Relaxed structures: amorphous Ti23Ta22Te55 oxide

A learned potential made each cell by melting and quenching, and DFT then relaxed it at 0 K.

A cell of the glass, with its volume free (O70Ta8Te18Ti7), relaxed in r2SCAN+rVV10:
103
Lattice="11.4449 0 0 0 11.4449 0 0 0 11.4449" pbc="T T T"
O 1.57 1.931 0.127
O 8.724 6.241 0.065
O 7.49 9.863 0.158
O 5.204 10.944 0.3
Ta 10.958 1.854 0.493
Te 6.882 6.08 0.596
O 2.012 7.569 0.636
O 9.244 1.079 0.752
O 11.349 11.266 0.896
O 10.21 3.636 1.029
O 4.528 8.614 1.086
Ti 5.615 1.222 1.195
Te 2.615 9.223 1.273
Ti 6.092 9.673 1.425
Te 3.536 4.357 1.505
O 6.569 2.761 1.644
O 4.556 6.01 1.679
O 6.699 7.599 1.747
O 9.405 9.842 1.728
O 4.175 1.479 2.321
O 0.001 1.976 2.422
O 1.956 4.695 2.397
O 7.695 5.209 2.355
O 6.542 11.378 2.352
O 0.885 9.276 2.523
Te 10.859 10.544 2.734
Ti 4.833 7.442 2.91
Ti 7.305 3.639 2.999
O 3.085 8.419 2.961
Te 10.744 3.506 3.28
O 5.652 9.27 3.29
O 2.479 11.121 3.344
O 8.954 2.968 3.625
Te 9.143 7.634 3.599
Ti 3.42 1.061 3.911
Te 1.622 6.286 3.914
O 5.698 3.912 4.008
O 3.556 6.203 4.006
O 10.37 8.965 4.001
Ti 6.338 10.83 4.179
O 5.935 6.669 4.299
O 2.79 2.824 4.429
Ti 2.019 9.446 4.41
O 7.851 8.471 4.646
O 8.106 0.005 4.742
O 5.08 0.548 4.654
O 9.918 6.332 4.803
O 11.346 2.684 4.93
O 1.681 7.786 5.104
Te 5.147 5.215 5.243
O 1.284 5.043 5.275
O 3.56 9.828 5.349
O 0.688 10.268 5.325
Te 1.618 2.976 5.9
O 1.987 0.979 5.955
O 6.242 10.062 6.016
O 6.89 4.671 6.241
Te 8.451 0.025 6.613
Te 7.187 8.487 6.618
O 10.281 0.49 6.702
Te 10.258 5.862 6.755
O 8.791 9.567 6.825
O 3.457 3.961 6.945
Ta 0.819 11.12 7.008
Te 4.139 10.229 7.072
O 8.538 6.629 7.169
O 11.179 7.385 7.169
O 4.422 8.394 7.389
O 2.336 10.222 7.74
Te 7.174 5.143 8.05
O 5.712 6.322 8.027
O 11.226 9.927 8.138
O 0.877 1.118 8.346
O 8.543 1.964 8.498
O 6.767 9.1 8.566
Te 10.662 2.047 8.665
O 6.035 3.566 8.731
O 6.088 0.684 8.819
Te 3.488 4.351 8.758
O 1.774 5.175 8.934
O 9.983 5.282 8.989
Te 10.561 8.422 8.98
O 2.829 2.566 9.085
Ta 5.059 7.878 9.254
O 0.814 7.787 9.526
O 8.406 10.839 9.619
Ta 7.157 2.312 9.669
O 4.72 9.697 9.722
O 3.49 7.085 9.821
Ta 6.463 10.697 9.969
O 10.56 0.754 10.111
O 10.982 3.125 10.271
Te 2.905 1.265 10.462
O 8.18 3.68 10.526
Ta 1.686 6.423 10.514
O 6.33 7.252 10.527
O 10.514 9.36 10.697
Ta 9.875 4.826 10.798
O 6.92 1.079 11.101
O 4.402 2.097 11.226
O 0.068 5.746 11.238
O 2.843 4.883 11.29
Ta 9.377 10.741 11.314

A cell of the glass, with its volume free (O67Ta6Te18Ti8), relaxed in r2SCAN+rVV10:
99
Lattice="11.2297 0 0 0 11.2297 0 0 0 11.2297" pbc="T T T"
O 3.444 2.617 0.017
O 2.165 4.881 0.201
O 9.395 3.411 0.47
O 6.453 7.032 0.544
O 6.625 9.885 0.703
Ti 5.478 8.451 0.89
O 0.373 0.201 0.977
O 4.696 0.456 0.99
Ta 10.928 2.007 0.97
O 6.332 2.701 1.211
Te 9.107 5.234 1.155
Te 1.123 6.216 1.18
O 1.867 9.434 1.241
Te 6.518 0.519 1.343
Te 4.995 4.067 1.273
O 11.022 4.932 1.661
O 1.212 2.69 1.849
O 6.01 5.089 2.479
O 3.882 3.362 2.622
O 11.048 7.516 2.641
O 4.903 8.563 2.603
O 10.027 1.757 2.656
O 8.531 4.243 2.654
Te 1.287 10.428 2.717
O 2.503 0.654 2.923
O 1.81 5.878 2.99
Ti 2.322 2.465 3.297
O 8.54 6.568 3.288
Te 9.344 8.244 3.505
O 2.646 9.423 3.773
Ta 7.281 4.98 3.991
Te 4.467 9.939 3.952
Ti 0.722 6.775 4.253
O 0.843 2.566 4.402
Te 10.169 2.689 4.39
O 7.662 2.946 4.489
O 6.117 6.571 4.463
O 5.616 4.064 4.789
O 7.703 8.782 4.771
O 10.458 7.996 4.998
O 3.273 3.056 5.08
Te 3.82 4.924 5.104
O 0.059 5.402 5.187
O 10.053 1.058 5.311
O 2.119 7.335 5.332
O 4.913 8.762 5.418
O 3.85 11.158 5.521
Te 6.235 2.27 5.588
O 8.092 5.324 5.736
Te 6.52 7.752 5.845
O 7.355 0.562 5.896
Te 8.93 10.865 6.301
O 2.249 4.713 6.462
O 1.872 1.345 6.669
O 10.103 3.599 6.66
O 4.765 5.414 6.726
O 1.634 9.756 6.728
Ti 2.052 7.949 7.003
O 6.881 3.285 7.073
Ta 0.239 4.98 7.076
Te 2.921 11.088 7.149
O 4.513 2.761 7.307
Ti 2.676 2.983 7.264
Ti 8.545 4.508 7.339
O 7.751 9.524 7.337
O 0.914 6.758 7.712
O 3.664 7.761 7.919
O 9.183 0.402 8.041
O 9.865 5.69 7.973
O 1.062 3.752 8.314
Ta 5.353 4.326 8.272
O 7.113 5.394 8.407
O 5.554 10.73 8.668
Te 10.609 1.53 8.937
O 8.718 3.147 8.911
O 3.442 4.292 8.894
O 2.693 1.886 9.005
Te 7.126 9.93 9.125
O 6.395 8.167 9.224
O 0.356 11.155 9.33
Te 10.409 7.606 9.54
O 1.764 8.647 9.531
O 5.07 5.969 9.59
O 6.054 3.167 9.674
Te 3.376 6.997 9.656
Ti 6.963 6.561 9.997
Ti 2.181 3.531 10.123
Te 4.114 1.118 10.236
O 8.668 7.227 10.169
O 0.58 2.609 10.53
Ta 7.806 2.869 10.492
O 11.112 6.186 10.517
O 9.639 1.324 10.567
O 2.803 11.056 10.564
Ta 1.17 10.005 10.659
O 7.198 0.998 10.879
O 4.096 8.232 10.883
O 10.726 8.949 10.91
O 7.512 4.768 11.023

A cell of the glass, with its volume free (O70Ta8Te18Ti7), relaxed in r2SCAN+rVV10:
103
Lattice="11.5397 0 0 0 11.5397 0 0 0 11.5397" pbc="T T T"
Te 3.564 7.943 0.112
O 0.433 6.909 0.197
Te 6.862 10.104 0.176
O 8.296 2.776 0.32
O 8.704 10.817 0.354
O 0.599 2.678 0.525
Ta 10.15 2.692 0.711
O 6.12 1.49 1.002
O 4.423 6.583 1.033
O 10.352 4.723 1.247
O 1.87 4.968 1.234
O 7.674 8.718 1.237
Te 0.825 11.385 1.25
Ta 9.635 9.266 1.434
O 3.354 9.236 1.488
O 0.049 9.752 1.708
O 10.832 0.888 1.85
Te 11.43 6.132 1.862
Te 3.997 4.742 1.959
O 9.967 7.452 1.98
O 9.49 2.597 2.62
O 4.413 0.55 2.678
O 1.956 11.318 2.719
O 5.749 4.81 2.907
O 5.665 9.978 2.868
Ti 3.792 10.361 2.934
O 9.371 10.402 2.944
Te 5.924 1.647 2.987
O 3.262 3.066 3.046
O 7.492 0.574 3.171
Ti 9.418 0.751 3.372
O 5.585 7.444 3.432
O 3.457 5.712 3.494
Te 6.661 8.833 3.958
Te 8.565 3.718 4.134
O 10.159 4.786 4.148
Te 2.419 2.112 4.413
Ta 5.223 5.77 4.524
O 0.11 7.131 4.487
O 10.868 0.485 4.558
O 3.48 9.638 4.569
O 0.85 3.122 4.767
O 5.317 1.365 4.95
O 8.896 2.045 4.927
Te 0.956 8.981 4.85
O 6.938 6.422 5.342
Ti 10.84 5.921 5.434
O 5.369 4.17 5.539
O 5.795 9.242 5.617
O 4.177 6.893 5.767
O 10.777 9.278 5.766
O 1.302 10.744 5.803
O 3.132 2.946 5.956
O 8.381 4.3 6.056
O 1.977 8.191 6.212
Te 11.26 0.084 6.343
Ta 4.035 8.67 6.319
O 9.519 6.914 6.361
Ta 5.113 2.446 6.458
O 0.603 5.281 6.47
Ti 0.682 3.268 6.683
Ti 7.634 5.9 6.94
O 0.964 1.41 6.956
O 6.951 2.294 7.002
O 10.503 3.128 6.992
Te 9.261 8.656 7.089
O 4.304 1.029 7.525
Ta 8.613 2.912 7.636
O 6.268 5.286 7.849
O 3.287 9.814 7.769
O 5.051 8.124 7.94
Te 2.201 5.734 7.952
O 7.805 7.596 8.014
O 9.286 1.18 8.222
O 1.689 3.918 8.232
O 4.597 3.427 8.326
O 8.962 4.888 8.276
O 10.554 8.65 8.419
Te 1.792 10.403 8.707
O 0.874 6.49 9.012
Te 3.52 1.849 9.115
Ti 6.245 8.034 9.262
O 7.804 3.093 9.387
Ti 5.195 4.958 9.386
O 3.463 5.667 9.504
Te 9.242 0.047 9.849
O 1.38 9 9.901
O 2.753 11.419 9.916
O 7.378 9.393 10.029
O 5.052 1.394 10.07
O 6.157 6.467 10.053
O 9.843 6.545 10.061
Ta 11.279 7.748 10.103
O 7.464 0.582 10.154
Te 8.804 4.925 10.198
O 10.284 3.796 10.456
O 5.76 3.945 10.817
O 10.297 1.206 10.854
Ta 6.61 2.239 10.903
O 5.095 8.753 10.877
O 3.102 3.066 11.039
Te 1.534 4.038 11.121
O 10.351 9.03 11.148

A cell of the glass, with its volume free (O67Ta6Te18Ti8), relaxed in r2SCAN+rVV10:
99
Lattice="11.2307 0 0 0 11.2307 0 0 0 11.2307" pbc="T T T"
Ti 10.253 6.905 0.336
O 9.95 5.048 0.453
Te 4.295 8.27 0.49
Ti 5.724 5.025 0.708
O 0.504 1.395 0.903
O 5.934 7.326 0.917
O 9.536 8.162 1.52
O 0.542 6.632 1.562
O 4.215 5.049 1.692
O 5.095 9.761 1.651
Te 0.855 10.957 1.716
O 2.706 10.923 1.844
O 8.731 10.874 1.788
O 4.838 1.437 1.897
O 6.932 4.831 2.007
O 3.364 7.616 1.951
Te 10.57 4.295 2.093
O 9.169 3.063 2.295
Te 8.338 9.089 2.633
Te 7.812 1.316 2.831
Te 1.495 7.47 2.952
Ta 4.639 10.978 2.987
O 9.485 5.492 3.051
Te 2.759 2.428 3.193
O 2.202 5.725 3.349
O 0.554 0.614 3.364
Ti 7.924 4.514 3.546
O 6.443 0.035 3.619
Te 4.117 5.445 3.668
O 9.936 9.608 3.664
O 4.211 3.533 3.758
O 3.489 0.986 4.099
O 7.2 2.774 4.147
O 9.084 0.932 4.173
O 0.035 7.06 4.238
O 4.021 9.642 4.244
O 8.407 7.899 4.413
O 1.569 3.056 4.513
O 7.028 5.512 4.734
Ta 10.742 0.12 4.968
O 9.258 3.828 5.151
Te 10.23 8.326 5.223
O 0.512 9.773 5.198
O 2.693 7.581 5.313
O 5.57 7.885 5.486
O 3.438 5.083 5.553
Te 4.022 8.873 5.944
O 0.377 1.352 6.041
Ti 7.82 2.829 6.042
O 0.669 4.874 5.966
Ta 7.201 6.926 6.134
O 9.474 10.43 6.239
O 9.111 6.307 6.326
Ta 1.398 2.97 6.468
Ti 10.049 4.795 6.503
O 3.085 2.151 6.557
Ta 2.273 6.093 6.626
O 4.861 10.996 6.629
O 6.133 3.288 6.711
O 8.057 1.287 6.799
Te 7.665 10.498 6.864
O 7.817 8.509 7.044
O 0.853 7.221 7.42
O 6.41 6.049 7.53
O 2.127 10.827 7.453
O 10.957 3.164 7.59
O 8.607 3.846 7.582
Ta 3.782 0.74 7.72
O 2.103 4.437 7.847
O 3.573 6.845 7.785
O 10.439 5.421 8.505
Te 10.6 7.672 8.524
Te 6.169 3.452 8.588
O 0.073 9.483 8.564
O 4.592 4.46 8.746
O 7.926 10.587 8.717
O 5.059 1.875 8.774
O 2.064 2.123 8.828
Ti 4.957 6.421 9.009
Te 2.005 9.759 9.031
Te 9.974 3.663 9.171
O 5.883 8.024 9.294
O 3.711 10.902 9.346
O 10.381 1.488 9.581
Te 2.497 3.833 9.718
Ti 0.747 1.486 10.247
O 0.222 7.383 10.221
O 0.608 3.545 10.31
O 6.485 5.708 10.282
O 8.865 7.161 10.347
O 1.278 10.903 10.372
O 3.97 6.548 10.542
Ti 7.085 7.569 10.558
Te 8.419 10.882 10.616
O 7.24 1.022 10.909
O 3.074 2.359 11.131
O 7.383 9.375 11.131
Te 4.833 1.513 11.192
O 5.61 3.264 11.159

A cell of the glass, with its volume free (O68Ta8Te17Ti7), relaxed in r2SCAN+rVV10:
100
Lattice="11.4992 0 0 0 11.4992 0 0 0 11.4992" pbc="T T T"
O 1.503 6.189 0.227
Ti 0.558 7.776 0.182
O 8.753 9.465 0.35
O 10.376 7.381 0.67
Te 4.6 7.397 0.911
O 3.438 8.888 1.094
O 2.291 11.341 1.109
Ta 5.882 1.189 1.241
O 7.855 1.213 1.163
O 5.732 10.816 1.249
O 10.012 0.025 1.487
Te 2.167 1.639 1.621
O 2.091 4.11 1.618
O 0.909 8.882 1.595
O 4.05 1.778 1.826
O 6.242 3.137 1.823
Te 9.447 8.665 1.971
O 10.772 3.93 2.135
O 5.817 5.815 2.128
Te 8.937 3.973 2.23
O 8.097 7.422 2.188
O 5.554 8.276 2.393
Ta 2.419 9.845 2.423
Ta 8.611 0.471 2.825
Te 5.01 4.203 2.751
Te 1.128 5.295 2.803
O 8.092 10.146 2.786
Ti 5.82 10.306 3.045
O 2.863 6.048 3.144
O 6.588 0.558 3.312
O 4.077 10.605 3.271
O 8.585 2.445 3.422
O 1.179 11.121 3.51
Te 6.513 7.27 3.792
O 8.678 4.906 3.865
O 2.507 8.696 3.974
O 1.305 3.907 4.088
O 10.015 0.155 4.214
O 6.048 4.301 4.277
O 6.45 9.106 4.477
O 4.787 7.041 4.632
Ti 2.992 7.127 4.735
O 0.995 6.714 4.776
O 9.921 8.115 4.845
O 3.692 2.383 4.866
Te 0.047 10.86 4.973
Ta 7.719 3.738 5.218
Ti 2.372 3.586 5.515
O 6.566 2.308 5.835
O 3.113 5.169 5.822
Ta 11.028 7.027 5.849
O 0.46 0.98 5.918
Te 8.352 9.535 5.93
Te 4.84 1.391 6.048
O 9.285 2.9 6.014
O 10.604 5.247 6.155
O 7.487 5.094 6.44
O 7.877 7.768 6.484
O 2.835 7.493 6.699
O 1.16 3.281 6.832
O 2.94 0.308 6.894
Ti 10.664 3.546 6.951
O 9.783 9.976 7.134
O 7.118 10.455 7.088
O 4.768 9.302 7.237
O 4.323 2.678 7.367
O 11.484 7.92 7.416
O 5.138 6.046 7.456
Ti 6.85 6.654 7.615
Te 1.346 0.916 7.699
Te 3.306 5.986 7.822
O 0.678 10.652 7.905
Te 3.16 9.143 8.234
O 10.805 2.065 8.304
O 5.694 0.706 8.411
O 9.769 4.305 8.396
Ta 5.958 10.204 8.591
Te 7.708 3.771 8.717
O 6.591 8.147 8.724
Ta 10.873 9.341 8.743
O 7.489 5.638 9.043
O 3.494 7.47 9.145
Te 4.669 2.076 9.343
O 9.3 8.453 9.263
O 5.865 3.52 9.48
O 4.234 10.13 9.539
Ti 10.451 3.044 9.792
O 0.604 8.469 9.983
O 7.201 10.068 10.048
O 0.393 4.146 10.064
O 3.372 4.604 10.132
O 10.663 10.716 10.131
O 8.558 3.239 10.316
Te 7.756 8.257 10.482
O 5.626 1.375 10.931
Te 9.409 0.22 11.148
O 10.582 1.732 11.089
Ta 1.911 4.358 11.134
O 5.758 8.113 11.205
O 2.163 2.343 11.362

A cell of the glass, with its volume free (O67Ta6Te18Ti8), relaxed in r2SCAN+rVV10:
99
Lattice="11.2345 0 0 0 11.2345 0 0 0 11.2345" pbc="T T T"
Te 2.533 1.527 0.212
O 7.034 1.721 0.42
Te 10.395 4.577 0.493
Ti 6.428 3.582 0.702
O 9.394 11.225 0.903
O 3.381 0.05 1.008
O 10.244 2.77 1.017
O 6.573 5.537 1.035
O 1.069 9.624 1.282
O 1.665 6.951 1.401
O 10.324 7.717 1.559
O 4.717 3.944 1.738
O 6.744 10.475 1.658
Te 7.916 0.819 1.788
Te 5.041 6.106 1.957
O 1.814 2.095 2.102
Te 8.63 7.298 2.223
Te 2.681 9.771 2.224
O 6.051 7.891 2.32
O 0.121 4.668 2.352
O 6.995 3.14 2.522
Ti 0.158 2.798 2.589
Te 0.969 6.828 3.143
O 8.367 8.922 3.214
O 4.436 1.756 3.294
Ti 6.379 9.451 3.3
O 10.23 1.642 3.466
Ta 5.442 3.438 3.575
O 5.714 5.378 3.633
O 1.779 8.524 3.629
O 2.24 11.094 3.555
O 2.536 5.918 3.847
O 4.569 9.666 3.863
O 9.145 6.764 4.025
Ta 2.68 1.907 4.074
O 6.992 11.103 4.143
O 0.962 2.897 4.357
O 3.573 3.695 4.539
Te 10.885 10.243 4.728
O 9.567 4.008 4.827
O 6.598 8.464 5.043
Ti 10.275 2.354 5.193
O 6.167 2.695 5.238
Ti 8.369 8.157 5.218
O 9.195 9.826 5.502
Te 3.718 10.065 5.518
Ta 6.793 0.958 5.629
Te 2.759 5.249 5.637
O 8.626 1.584 5.7
O 0.013 5.974 5.721
O 11.19 0.494 5.759
O 2.747 1.228 5.753
Ti 9.269 5.497 5.807
O 4.521 5.891 5.84
O 5.054 0.064 5.919
O 7.426 6.315 5.998
O 0.551 9.128 6.037
O 2.224 7.059 6.441
O 4.54 8.664 6.523
Ta 5.774 7.17 6.639
O 9.537 7.478 6.6
O 11.156 2.728 6.916
Te 0.369 7.406 6.928
O 7.129 0.217 7.412
O 9.32 4.787 7.408
O 7.071 8.366 7.707
Te 1.11 1.602 7.825
Te 8.969 0.621 7.956
O 5.134 1.892 8.225
O 6.58 4.229 8.166
O 5.094 6.634 8.32
O 8.445 2.317 8.582
Te 4.846 3.73 8.649
Te 4.658 0.042 8.693
O 1.818 3.057 8.872
O 10.929 1.028 9.007
Ta 8.364 4.19 8.991
Te 8.349 8.042 9.031
Te 0.986 4.937 9.272
O 8.149 6.237 9.331
O 4.568 9.077 9.443
O 2.788 5.619 9.489
O 3.081 0.553 9.598
Ti 3.816 7.214 9.619
O 8.823 10.999 9.623
O 10.222 4.116 9.764
O 2.196 8.183 10.139
O 5.825 11.125 10.192
O 0.011 6.562 10.29
O 10.857 9.429 10.36
O 5.102 3.535 10.462
O 7.248 8.563 10.576
Ti 10.474 11.173 10.652
O 7.867 4.024 10.81
O 1.025 4.339 11.109
O 4.701 7.177 11.123
Te 5.564 9.348 11.071
O 0.86 0.75 11.232
Ta 0.718 8.091 11.216
